Relaxed crystal structures

AcRh (Pm-3m), relaxed in PBE:
{"group": "Pm-3m", "cell": {"a": 3.718}, "sites": [["Ac", "1a", 0, 0, 0], ["Rh", "1b", 0.5, 0.5, 0.5]]}

ThPo (Pm-3m), relaxed in PBE:
{"group": "Pm-3m", "cell": {"a": 3.948}, "sites": [["Th", "1a", 0, 0, 0], ["Po", "1b", 0.5, 0.5, 0.5]]}

AcPt (Pm-3m), relaxed in PBE:
{"group": "Pm-3m", "cell": {"a": 3.788}, "sites": [["Ac", "1a", 0, 0, 0], ["Pt", "1b", 0.5, 0.5, 0.5]]}
